Relaxed structures from a DFT study of an adlayer of OH on Si-terminated TaSi2(10-12)

They can include metastable forms and reference structures, such as a clean host or a free molecule. Learned potentials proposed many of the starting structures, and made any amorphous part.

A slab (H12O12Si60Ta27), relaxed in rev-vdW-DF2 with the first 45 atoms held:
111
Lattice="14.3049 0 0 -4.6427 10.6756 0 0 0 25" pbc="T T F"
Si 10.787 1.638 6
Si 6.519 2.264 6.038
Si -0.298 5.197 6
Si 9.74 5.822 6.038
Si 2.923 8.755 6
Si -1.344 9.381 6.038
Si 13.721 0.529 6.488
Si 2.636 4.087 6.488
Si 5.857 7.646 6.488
Ta 8.317 0.564 6.88
Si 4.068 1.101 6.86
Ta 11.538 4.123 6.88
Si 7.289 4.66 6.86
Ta 0.454 7.681 6.88
Si 10.509 8.218 6.86
Ta 0.257 3.004 7.31
Ta 3.478 6.563 7.31
Ta 6.698 10.121 7.31
Ta 1.67 0.107 7.74
Ta 4.891 3.665 7.74
Ta 8.112 7.224 7.74
Si 9.069 3.049 7.759
Si -2.015 6.607 7.759
Si 1.205 10.166 7.759
Si 12.182 1.921 8.132
Si 1.098 5.48 8.132
Si 4.319 9.038 8.132
Si 6.761 2.045 8.581
Si 2.493 2.671 8.62
Si 9.981 5.604 8.581
Si 5.714 6.229 8.62
Si -1.103 9.162 8.581
Si 8.935 9.788 8.62
Si 9.695 0.936 9.069
Si -1.389 4.494 9.069
Si 1.831 8.053 9.069
Si 0.042 1.508 9.442
Si 3.263 5.067 9.442
Si 6.483 8.625 9.442
Ta 4.291 0.971 9.461
Ta 7.512 4.53 9.461
Ta 10.733 8.088 9.461
Ta 10.536 3.411 9.891
Ta -0.548 6.97 9.891
Ta 2.672 10.528 9.891
Ta 11.961 0.523 10.304
Si 5.052 3.449 10.323
Ta 0.861 4.075 10.281
Si 8.274 7.006 10.293
Ta 4.085 7.624 10.274
Si -2.811 10.572 10.309
Si 8.176 2.32 10.704
Si 11.412 5.873 10.684
Si 0.307 9.43 10.697
Si 12.781 3.07 11.13
Si 2.719 2.483 11.24
Si 5.914 6.022 11.236
Si 4.905 10.185 11.237
Si 1.67 6.635 11.265
Si 9.111 9.59 11.31
Si 5.667 1.387 11.71
Si -2.2 8.472 11.732
Si 8.818 4.947 11.775
Ta 0.277 1.426 11.983
Ta 3.486 4.97 12.007
Ta 6.712 8.497 11.969
Si 10.359 1.871 12.13
Si -0.701 5.446 12.143
Si 2.475 9.03 12.129
Ta 9.771 7.334 12.339
Ta 3.312 0.265 12.371
Ta 6.486 3.815 12.451
Ta 7.917 0.846 12.845
Ta 11.148 4.388 12.776
Si 12.179 0.391 12.936
Si 1.066 3.757 12.915
Si 4.189 7.517 12.888
Ta 0.039 7.973 12.862
Si 4.105 2.696 13.268
Si 7.443 6.482 13.334
Si -3.669 9.89 13.256
Si 8.802 3.166 13.487
Si -2.292 6.696 13.502
Si 0.888 10.33 13.511
Si 12.932 2.692 13.728
Si 5.645 9.2 14.095
Si 2.476 5.696 14.25
O 6.544 5.284 14.279
H 5.615 5.567 14.445
O 4.492 10.451 14.421
O 8.727 6.865 14.511
O 1.329 6.98 14.45
O 1.312 4.293 14.641
O 6.536 0.492 14.704
O 9.78 4.077 14.672
O -1.359 7.595 14.704
H 9.172 6.071 14.888
O -3.796 9.556 14.93
H 6.118 1.34 14.976
H -1.856 8.39 15.009
H 9.894 8.819 15.122
H 0.544 4.169 15.255
H 4.048 10.395 15.29
O -0.922 2.637 15.384
H 10.217 3.551 15.368
H 1.118 7.206 15.376
H -0.406 1.843 15.625
O 3.219 5.796 15.749
O 5.994 8.869 15.69
H 6.743 8.261 15.809
H 3.529 4.944 16.096

A slab (H15O15Si60Ta27), relaxed in rev-vdW-DF2 with the first 45 atoms held:
117
Lattice="14.3049 0 0 -4.6427 10.6756 0 0 0 25" pbc="T T F"
Si 10.787 1.638 6
Si 6.519 2.264 6.038
Si -0.298 5.197 6
Si 9.74 5.822 6.038
Si 2.923 8.755 6
Si -1.344 9.381 6.038
Si 13.721 0.529 6.488
Si 2.636 4.087 6.488
Si 5.857 7.646 6.488
Ta 8.317 0.564 6.88
Si 4.068 1.101 6.86
Ta 11.538 4.123 6.88
Si 7.289 4.66 6.86
Ta 0.454 7.681 6.88
Si 10.509 8.218 6.86
Ta 0.257 3.004 7.31
Ta 3.478 6.563 7.31
Ta 6.698 10.121 7.31
Ta 1.67 0.107 7.74
Ta 4.891 3.665 7.74
Ta 8.112 7.224 7.74
Si 9.069 3.049 7.759
Si -2.015 6.607 7.759
Si 1.205 10.166 7.759
Si 12.182 1.921 8.132
Si 1.098 5.48 8.132
Si 4.319 9.038 8.132
Si 6.761 2.045 8.581
Si 2.493 2.671 8.62
Si 9.981 5.604 8.581
Si 5.714 6.229 8.62
Si -1.103 9.162 8.581
Si 8.935 9.788 8.62
Si 9.695 0.936 9.069
Si -1.389 4.494 9.069
Si 1.831 8.053 9.069
Si 0.042 1.508 9.442
Si 3.263 5.067 9.442
Si 6.483 8.625 9.442
Ta 4.291 0.971 9.461
Ta 7.512 4.53 9.461
Ta 10.733 8.088 9.461
Ta 10.536 3.411 9.891
Ta -0.548 6.97 9.891
Ta 2.672 10.528 9.891
Ta 11.957 0.512 10.306
Si 5.061 3.455 10.319
Ta 0.846 4.088 10.307
Si 8.286 7.013 10.33
Ta 4.081 7.63 10.283
Si -2.849 10.53 10.318
Si 8.189 2.325 10.703
Si 11.394 5.866 10.733
Si 0.322 9.436 10.682
Si 2.699 2.463 11.172
Si 12.787 3.063 11.158
Si 5.919 6.014 11.197
Si 9.204 9.556 11.169
Si 1.665 6.638 11.264
Si 4.907 10.178 11.251
Si 5.681 1.377 11.702
Si -2.19 8.468 11.65
Si 8.875 4.951 11.764
Ta 0.272 1.373 12.003
Ta 3.468 4.953 11.986
Ta 6.71 8.486 12.001
Si 10.385 1.878 12.121
Si -0.778 5.493 12.078
Si 2.462 9.051 12.121
Ta 3.327 0.263 12.321
Ta 6.498 3.834 12.421
Ta 9.787 7.363 12.496
Si 12.223 0.216 12.898
Ta 7.919 0.852 12.852
Si 1.108 3.716 12.881
Ta 11.183 4.359 12.868
Si 4.147 7.482 12.892
Ta 0.034 8.005 12.85
Si 4.073 2.737 13.303
Si 7.349 6.38 13.322
Si 8.783 3.152 13.458
Si 0.851 10.367 13.532
O 1.46 0.185 13.651
Si 12.704 2.406 13.743
Si -2.335 6.897 13.719
Si 9.696 9.633 13.685
Si 5.525 9.103 14.106
Si 2.433 5.684 14.21
O 6.392 5.214 14.273
H 5.447 5.463 14.399
O 4.486 10.456 14.438
H 1.503 0.675 14.496
O 8.619 6.593 14.503
O 1.07 4.493 14.556
O 1.382 7.05 14.555
O 6.531 0.523 14.714
O 9.776 3.967 14.721
O -1.289 7.944 14.685
O -2.151 5.473 14.78
H 1.921 7.813 14.848
H 8.985 5.753 14.86
H 6.133 1.366 15.022
H 0.203 4.685 14.983
O 4.191 2.774 15.051
H 10.172 3.324 15.344
O 9.461 10.044 15.335
H 4.046 10.431 15.31
O 13.027 2.301 15.409
H -0.837 7.463 15.406
H 3.781 1.997 15.472
H 11.479 5.425 15.485
O 3.291 5.534 15.632
H 13.372 1.42 15.668
H 3.638 4.618 15.73
O 5.881 8.781 15.713
H 8.75 9.517 15.743
H 6.366 7.949 15.849

A slab (H15O15Si60Ta27), relaxed in rev-vdW-DF2 with the first 45 atoms held:
117
Lattice="14.3049 0 0 -4.6427 10.6756 0 0 0 25" pbc="T T F"
Si 10.787 1.638 6
Si 6.519 2.264 6.038
Si -0.298 5.197 6
Si 9.74 5.822 6.038
Si 2.923 8.755 6
Si -1.344 9.381 6.038
Si 13.721 0.529 6.488
Si 2.636 4.087 6.488
Si 5.857 7.646 6.488
Ta 8.317 0.564 6.88
Si 4.068 1.101 6.86
Ta 11.538 4.123 6.88
Si 7.289 4.66 6.86
Ta 0.454 7.681 6.88
Si 10.509 8.218 6.86
Ta 0.257 3.004 7.31
Ta 3.478 6.563 7.31
Ta 6.698 10.121 7.31
Ta 1.67 0.107 7.74
Ta 4.891 3.665 7.74
Ta 8.112 7.224 7.74
Si 9.069 3.049 7.759
Si -2.015 6.607 7.759
Si 1.205 10.166 7.759
Si 12.182 1.921 8.132
Si 1.098 5.48 8.132
Si 4.319 9.038 8.132
Si 6.761 2.045 8.581
Si 2.493 2.671 8.62
Si 9.981 5.604 8.581
Si 5.714 6.229 8.62
Si -1.103 9.162 8.581
Si 8.935 9.788 8.62
Si 9.695 0.936 9.069
Si -1.389 4.494 9.069
Si 1.831 8.053 9.069
Si 0.042 1.508 9.442
Si 3.263 5.067 9.442
Si 6.483 8.625 9.442
Ta 4.291 0.971 9.461
Ta 7.512 4.53 9.461
Ta 10.733 8.088 9.461
Ta 10.536 3.411 9.891
Ta -0.548 6.97 9.891
Ta 2.672 10.528 9.891
Ta 0.851 4.057 10.231
Ta 11.95 0.511 10.304
Si 8.238 7.019 10.326
Ta 4.1 7.645 10.252
Si -2.809 10.556 10.334
Si 5.067 3.468 10.379
Si 8.144 2.318 10.717
Si 11.399 5.859 10.691
Si 0.296 9.429 10.702
Si 12.786 3.114 11.148
Si 2.717 2.453 11.2
Si 5.92 5.987 11.229
Si 1.702 6.609 11.226
Si 9.131 9.572 11.237
Si 4.913 10.216 11.177
Si 5.656 1.387 11.739
Si 8.874 4.917 11.722
Si -2.169 8.43 11.813
Ta 0.298 1.455 11.938
Ta 6.672 8.564 12.024
Si 10.273 1.913 12.061
Ta 3.447 4.905 12.063
Si -0.7 5.474 12.116
Si 2.491 8.986 12.094
Ta 3.293 0.259 12.441
Ta 9.782 7.325 12.361
Ta 6.576 3.808 12.593
Si 1.033 3.912 12.786
Ta 11.176 4.39 12.806
Si 4.256 7.29 12.761
Ta 7.923 0.817 12.87
Si 12.312 0.813 12.886
Ta 0.123 7.914 12.863
Si 7.412 6.428 13.147
Si -3.775 9.989 13.222
Si 4.104 2.821 13.382
Si 0.903 10.238 13.487
Si 8.868 3.237 13.678
Si -2.338 6.649 13.68
Si -1.075 3.026 13.83
Si 4.441 9.324 13.793
O 7.272 10.055 13.797
O 3.202 1.634 14.322
H 8.062 9.78 14.341
H 2.257 1.881 14.421
O 5.478 2.958 14.433
O 6.741 5.376 14.353
Si 2.682 5.6 14.475
O 1.455 6.885 14.464
O 10.485 7.219 14.637
O 6.519 0.429 14.688
O 9.831 4.335 14.704
H 5.853 5.623 14.716
O -1.169 7.438 14.739
O 8.862 1.854 14.779
H 5.865 2.133 14.816
O 9.879 9.806 14.806
H 9.718 1.42 14.97
H 10.047 6.411 14.984
H 10.024 8.877 15.113
H -1.515 8.226 15.2
H 0.889 6.812 15.26
H 2.367 10.555 15.338
O -0.632 2.749 15.462
H 10.229 3.901 15.482
O 3.954 6.195 15.498
O 4.262 9.121 15.459
H -0.269 1.863 15.643
H 1.204 4.141 15.557
O 2.036 4.631 15.706
H 4.189 8.166 15.699
H 3.837 5.832 16.397

A slab (H15O15Si60Ta27), relaxed in rev-vdW-DF2 with the first 45 atoms held:
117
Lattice="14.3049 0 0 -4.6427 10.6756 0 0 0 25" pbc="T T F"
Si 10.787 1.638 6
Si 6.519 2.264 6.038
Si -0.298 5.197 6
Si 9.74 5.822 6.038
Si 2.923 8.755 6
Si -1.344 9.381 6.038
Si 13.721 0.529 6.488
Si 2.636 4.087 6.488
Si 5.857 7.646 6.488
Ta 8.317 0.564 6.88
Si 4.068 1.101 6.86
Ta 11.538 4.123 6.88
Si 7.289 4.66 6.86
Ta 0.454 7.681 6.88
Si 10.509 8.218 6.86
Ta 0.257 3.004 7.31
Ta 3.478 6.563 7.31
Ta 6.698 10.121 7.31
Ta 1.67 0.107 7.74
Ta 4.891 3.665 7.74
Ta 8.112 7.224 7.74
Si 9.069 3.049 7.759
Si -2.015 6.607 7.759
Si 1.205 10.166 7.759
Si 12.182 1.921 8.132
Si 1.098 5.48 8.132
Si 4.319 9.038 8.132
Si 6.761 2.045 8.581
Si 2.493 2.671 8.62
Si 9.981 5.604 8.581
Si 5.714 6.229 8.62
Si -1.103 9.162 8.581
Si 8.935 9.788 8.62
Si 9.695 0.936 9.069
Si -1.389 4.494 9.069
Si 1.831 8.053 9.069
Si 0.042 1.508 9.442
Si 3.263 5.067 9.442
Si 6.483 8.625 9.442
Ta 4.291 0.971 9.461
Ta 7.512 4.53 9.461
Ta 10.733 8.088 9.461
Ta 10.536 3.411 9.891
Ta -0.548 6.97 9.891
Ta 2.672 10.528 9.891
Ta 11.957 0.516 10.319
Si 5.06 3.454 10.318
Ta 0.843 4.088 10.315
Si 8.287 7.012 10.331
Ta 4.08 7.631 10.286
Si -2.852 10.526 10.317
Si 8.189 2.324 10.704
Si 11.393 5.864 10.74
Si 0.323 9.434 10.681
Si 2.708 2.455 11.147
Si 12.786 3.064 11.18
Si 5.919 6.015 11.198
Si 9.204 9.553 11.166
Si 1.666 6.641 11.263
Si 4.906 10.178 11.255
Si -2.186 8.462 11.647
Si 5.685 1.374 11.697
Si 8.874 4.946 11.759
Ta 0.276 1.366 11.996
Ta 3.462 4.952 12.003
Ta 6.713 8.489 12
Si 10.372 1.887 12.113
Si -0.784 5.508 12.055
Si 2.466 9.048 12.12
Ta 3.331 0.259 12.315
Ta 6.496 3.831 12.416
Ta 9.791 7.36 12.498
Si 12.228 0.221 12.926
Ta 7.917 0.848 12.853
Si 1.166 3.674 12.868
Ta 11.171 4.364 12.886
Si 4.152 7.474 12.902
Ta 0.035 8.002 12.851
Si 4.059 2.719 13.303
Si 7.362 6.383 13.32
Si 8.775 3.146 13.468
Si 0.853 10.366 13.53
O 1.474 0.178 13.641
Si -2.347 6.902 13.743
Si 9.701 9.638 13.68
Si 12.701 2.393 13.767
Si 5.525 9.099 14.107
Si 2.359 5.654 14.218
O 6.398 5.222 14.267
H 5.446 5.475 14.321
O 4.486 10.451 14.438
H 1.526 0.665 14.486
O 0.842 4.587 14.511
O 8.631 6.611 14.49
O 1.396 7.077 14.557
O 6.533 0.519 14.716
O 9.711 4.025 14.691
H 1.998 7.829 14.741
O -1.288 7.94 14.688
O -2.262 5.476 14.768
H 9.04 5.786 14.843
H -1.362 5.119 14.926
H 6.143 1.366 15.023
O 4.175 2.757 15.056
H 0.832 3.991 15.292
O 9.491 10.05 15.337
H 4.057 10.439 15.316
O 13.269 2.328 15.383
H 10.132 3.51 15.406
H -0.848 7.513 15.449
H 3.816 1.951 15.472
H 13.528 1.415 15.636
H 3.609 4.541 15.682
O 3.111 5.391 15.679
O 5.882 8.775 15.713
H 6.397 7.96 15.843
H 8.804 9.509 15.765

A slab (H15O15Si60Ta27), relaxed in rev-vdW-DF2 with the first 45 atoms held:
117
Lattice="14.3049 0 0 -4.6427 10.6756 0 0 0 25" pbc="T T F"
Si 10.787 1.638 6
Si 6.519 2.264 6.038
Si -0.298 5.197 6
Si 9.74 5.822 6.038
Si 2.923 8.755 6
Si -1.344 9.381 6.038
Si 13.721 0.529 6.488
Si 2.636 4.087 6.488
Si 5.857 7.646 6.488
Ta 8.317 0.564 6.88
Si 4.068 1.101 6.86
Ta 11.538 4.123 6.88
Si 7.289 4.66 6.86
Ta 0.454 7.681 6.88
Si 10.509 8.218 6.86
Ta 0.257 3.004 7.31
Ta 3.478 6.563 7.31
Ta 6.698 10.121 7.31
Ta 1.67 0.107 7.74
Ta 4.891 3.665 7.74
Ta 8.112 7.224 7.74
Si 9.069 3.049 7.759
Si -2.015 6.607 7.759
Si 1.205 10.166 7.759
Si 12.182 1.921 8.132
Si 1.098 5.48 8.132
Si 4.319 9.038 8.132
Si 6.761 2.045 8.581
Si 2.493 2.671 8.62
Si 9.981 5.604 8.581
Si 5.714 6.229 8.62
Si -1.103 9.162 8.581
Si 8.935 9.788 8.62
Si 9.695 0.936 9.069
Si -1.389 4.494 9.069
Si 1.831 8.053 9.069
Si 0.042 1.508 9.442
Si 3.263 5.067 9.442
Si 6.483 8.625 9.442
Ta 4.291 0.971 9.461
Ta 7.512 4.53 9.461
Ta 10.733 8.088 9.461
Ta 10.536 3.411 9.891
Ta -0.548 6.97 9.891
Ta 2.672 10.528 9.891
Ta 11.949 0.525 10.288
Si 5.046 3.455 10.322
Ta 0.867 4.067 10.326
Si 8.292 7.009 10.312
Ta 4.085 7.632 10.284
Si -2.789 10.591 10.335
Si 8.176 2.316 10.689
Si 11.388 5.848 10.71
Si 0.322 9.433 10.7
Si 12.742 3.045 11.123
Si 5.952 6.038 11.187
Si 9.091 9.536 11.219
Si 4.903 10.186 11.231
Si 1.662 6.622 11.273
Si 2.666 2.496 11.386
Si -2.169 8.505 11.681
Si 5.61 1.395 11.778
Si 8.895 4.955 11.766
Ta 0.21 1.35 11.943
Ta 3.563 5.041 11.949
Ta 6.706 8.5 11.972
Si 10.367 1.873 12.112
Si -0.812 5.546 12.087
Si 2.502 9.03 12.105
Ta 6.556 3.844 12.382
Ta 9.82 7.336 12.43
Ta 3.219 0.255 12.56
Ta 7.9 0.869 12.84
Si 12.157 0.28 12.882
Si 0.474 3.703 12.934
Ta 11.188 4.361 12.883
Si 4.177 7.5 12.917
Ta 0.051 7.979 12.856
Si 4.243 2.971 13.29
Si 7.405 6.442 13.308
Si -3.901 9.824 13.277
Si 8.804 3.152 13.453
Si 0.965 10.292 13.487
Si -2.301 6.891 13.697
Si 12.776 2.422 13.801
Si 5.563 9.162 14.089
Si 2.483 5.557 14.189
O 6.522 5.243 14.264
H 5.585 5.486 14.44
O 4.468 10.464 14.417
O 1.195 4.279 14.491
O 8.672 6.76 14.497
O 1.376 6.904 14.521
O 3.015 0.499 14.574
O 6.501 0.521 14.708
O 9.761 3.98 14.725
O -1.271 7.918 14.702
O -2.199 5.476 14.772
H 9.038 5.937 14.89
H 2.204 0.18 15.027
H 6.012 1.33 14.995
O 4.248 2.682 14.958
H 1.87 7.624 14.96
O -4.135 10.027 14.979
H 3.705 1.833 15.102
H 0.596 4.232 15.271
H 4.07 10.467 15.309
H 10.14 3.341 15.362
H -0.822 7.404 15.402
H 10.006 9.179 15.432
O 13.152 2.261 15.453
H 11.406 5.45 15.452
H 13.602 1.416 15.657
O 3.255 5.46 15.667
O 5.952 8.857 15.681
H 3.663 4.575 15.78
H 6.696 8.24 15.79

A slab (H18O18Si60Ta27), relaxed in rev-vdW-DF2 with the first 45 atoms held:
123
Lattice="14.3049 0 0 -4.6427 10.6756 0 0 0 25" pbc="T T F"
Si 10.787 1.638 6
Si 6.519 2.264 6.038
Si -0.298 5.197 6
Si 9.74 5.822 6.038
Si 2.923 8.755 6
Si -1.344 9.381 6.038
Si 13.721 0.529 6.488
Si 2.636 4.087 6.488
Si 5.857 7.646 6.488
Ta 8.317 0.564 6.88
Si 4.068 1.101 6.86
Ta 11.538 4.123 6.88
Si 7.289 4.66 6.86
Ta 0.454 7.681 6.88
Si 10.509 8.218 6.86
Ta 0.257 3.004 7.31
Ta 3.478 6.563 7.31
Ta 6.698 10.121 7.31
Ta 1.67 0.107 7.74
Ta 4.891 3.665 7.74
Ta 8.112 7.224 7.74
Si 9.069 3.049 7.759
Si -2.015 6.607 7.759
Si 1.205 10.166 7.759
Si 12.182 1.921 8.132
Si 1.098 5.48 8.132
Si 4.319 9.038 8.132
Si 6.761 2.045 8.581
Si 2.493 2.671 8.62
Si 9.981 5.604 8.581
Si 5.714 6.229 8.62
Si -1.103 9.162 8.581
Si 8.935 9.788 8.62
Si 9.695 0.936 9.069
Si -1.389 4.494 9.069
Si 1.831 8.053 9.069
Si 0.042 1.508 9.442
Si 3.263 5.067 9.442
Si 6.483 8.625 9.442
Ta 4.291 0.971 9.461
Ta 7.512 4.53 9.461
Ta 10.733 8.088 9.461
Ta 10.536 3.411 9.891
Ta -0.548 6.97 9.891
Ta 2.672 10.528 9.891
Ta 11.942 0.514 10.279
Si 5.051 3.459 10.281
Ta 0.864 4.108 10.338
Si 8.243 7.029 10.289
Ta 4.075 7.674 10.323
Si -2.791 10.567 10.303
Si 8.178 2.302 10.696
Si 11.396 5.9 10.726
Si 0.283 9.398 10.736
Si 12.788 3.083 11.116
Si 2.721 2.487 11.229
Si 5.945 6.097 11.227
Si 1.682 6.673 11.245
Si 9.16 9.648 11.202
Si 4.888 10.225 11.253
Si -2.166 8.482 11.691
Si 5.685 1.35 11.787
Si 8.909 4.974 11.81
Ta 3.569 5.004 11.939
Ta 6.777 8.584 11.948
Ta 0.35 1.467 11.976
Si -0.75 5.451 12.069
Si 10.338 1.988 12.204
Si 2.397 9.049 12.185
Ta 6.57 3.812 12.255
Ta 9.768 7.418 12.293
Ta 3.326 0.255 12.361
Si 12.349 0.753 12.826
Ta 11.226 4.457 12.813
Ta 7.942 0.897 12.897
Ta -0.02 7.894 12.938
Si 1.212 3.909 12.961
Si 4.475 7.95 13.036
Si 4.224 2.894 13.166
Si 7.431 6.465 13.26
Si -3.695 9.865 13.256
Si 8.744 3.284 13.621
O 4.041 6.346 13.554
Si -1.073 2.973 13.711
O 7.162 10.042 13.754
Si 0.51 10.266 14.028
H 10.163 0.302 14.438
Si 0.89 5.801 14.356
H 3.418 6.261 14.377
Si 10.965 6.945 14.529
H 7.735 9.706 14.474
O -1.662 7.423 14.619
O 9.238 0.074 14.689
O 3.695 0.264 14.713
O 6.494 0.424 14.685
O 4.117 2.736 14.887
O 11.179 5.229 14.871
O 7.021 6.268 14.906
H 3.779 1.218 15.038
O 0.547 8.832 15.004
O -3.789 9.966 14.974
Si 4.539 9.071 15.078
O 8.87 3.911 15.248
H -1.209 6.709 15.186
H 3.739 3.524 15.319
O 2.319 6.076 15.327
H -3.023 10.483 15.301
O -0.916 2.814 15.41
H 10.425 4.822 15.374
H 7.588 5.605 15.355
H 2.277 10.552 15.398
H -0.304 8.709 15.482
H -0.259 2.156 15.7
O -0.192 5.56 15.65
H 6.313 7.85 15.741
H -0.556 4.652 15.776
H 2.247 6.909 15.839
H 8.459 3.319 15.903
O 10.321 7.35 16.012
H 10.157 8.316 16.029
O 5.844 8.681 16.006
O 3.213 9.086 16.125
H 3.476 9.118 17.062

A slab (H18O18Si60Ta27), relaxed in rev-vdW-DF2 with the first 45 atoms held:
123
Lattice="14.3049 0 0 -4.6427 10.6756 0 0 0 25" pbc="T T F"
Si 10.787 1.638 6
Si 6.519 2.264 6.038
Si -0.298 5.197 6
Si 9.74 5.822 6.038
Si 2.923 8.755 6
Si -1.344 9.381 6.038
Si 13.721 0.529 6.488
Si 2.636 4.087 6.488
Si 5.857 7.646 6.488
Ta 8.317 0.564 6.88
Si 4.068 1.101 6.86
Ta 11.538 4.123 6.88
Si 7.289 4.66 6.86
Ta 0.454 7.681 6.88
Si 10.509 8.218 6.86
Ta 0.257 3.004 7.31
Ta 3.478 6.563 7.31
Ta 6.698 10.121 7.31
Ta 1.67 0.107 7.74
Ta 4.891 3.665 7.74
Ta 8.112 7.224 7.74
Si 9.069 3.049 7.759
Si -2.015 6.607 7.759
Si 1.205 10.166 7.759
Si 12.182 1.921 8.132
Si 1.098 5.48 8.132
Si 4.319 9.038 8.132
Si 6.761 2.045 8.581
Si 2.493 2.671 8.62
Si 9.981 5.604 8.581
Si 5.714 6.229 8.62
Si -1.103 9.162 8.581
Si 8.935 9.788 8.62
Si 9.695 0.936 9.069
Si -1.389 4.494 9.069
Si 1.831 8.053 9.069
Si 0.042 1.508 9.442
Si 3.263 5.067 9.442
Si 6.483 8.625 9.442
Ta 4.291 0.971 9.461
Ta 7.512 4.53 9.461
Ta 10.733 8.088 9.461
Ta 10.536 3.411 9.891
Ta -0.548 6.97 9.891
Ta 2.672 10.528 9.891
Ta 11.948 0.5 10.273
Si 5.069 3.484 10.315
Ta 0.866 4.102 10.321
Si 8.24 7.018 10.299
Ta 4.082 7.671 10.335
Si -2.8 10.557 10.306
Si 8.168 2.325 10.684
Si 11.397 5.888 10.726
Si 0.278 9.395 10.736
Si 12.785 3.095 11.135
Si 2.726 2.483 11.228
Si 5.955 6.071 11.209
Si 9.161 9.621 11.227
Si 1.668 6.667 11.251
Si 4.898 10.218 11.252
Si -2.164 8.451 11.701
Si 5.664 1.382 11.765
Si 8.932 4.953 11.756
Ta 3.533 5.016 11.933
Ta 0.334 1.464 11.96
Si -0.736 5.465 12.039
Ta 6.755 8.564 11.972
Si 10.363 1.959 12.159
Si 2.398 9.061 12.199
Ta 9.784 7.378 12.33
Ta 3.31 0.243 12.378
Ta 6.599 3.83 12.357
Si 12.333 0.724 12.813
Ta 11.268 4.458 12.836
Ta 7.935 0.928 12.861
Si 1.191 3.892 12.924
Ta 0.001 7.888 12.954
Si 4.476 7.948 13.087
Si 4.17 2.939 13.207
Si 7.461 6.402 13.177
Si -3.816 9.941 13.309
Si 8.875 3.256 13.592
O 3.999 6.341 13.582
Si -1.078 2.893 13.751
O 7.183 10.039 13.777
Si 0.72 10.363 13.853
O 6.724 5.24 14.269
Si 0.821 5.734 14.359
H 3.444 6.187 14.415
H 7.882 9.773 14.426
H 10.081 0.363 14.521
Si 11.064 7.032 14.481
O 9.139 0.111 14.645
O 3.836 0.225 14.576
O 6.505 0.703 14.649
O -1.604 7.645 14.658
O 3.952 2.741 14.903
H 7.37 4.852 14.915
O 11.384 5.34 14.871
O 0.742 8.958 14.945
O 9.872 10.103 14.907
H 3.797 1.15 14.976
Si 4.422 9.122 15.112
O 8.871 3.813 15.213
H 3.428 3.461 15.303
H -2.007 5.203 15.267
O -0.777 2.574 15.409
O 2.262 5.722 15.373
H -1.186 7.177 15.414
H 6.927 0.358 15.466
H 9.692 4.283 15.466
H -0.049 9.058 15.518
H 10.079 9.318 15.474
H -0.275 1.746 15.554
O -0.333 5.366 15.617
H 2.242 8.847 15.73
H -0.239 4.448 15.966
O 10.533 7.604 16.007
O 5.742 8.874 16.083
O 3.123 9.048 16.137
H 2.184 6.265 16.179
H 9.658 7.257 16.252
H 5.551 8.887 17.035
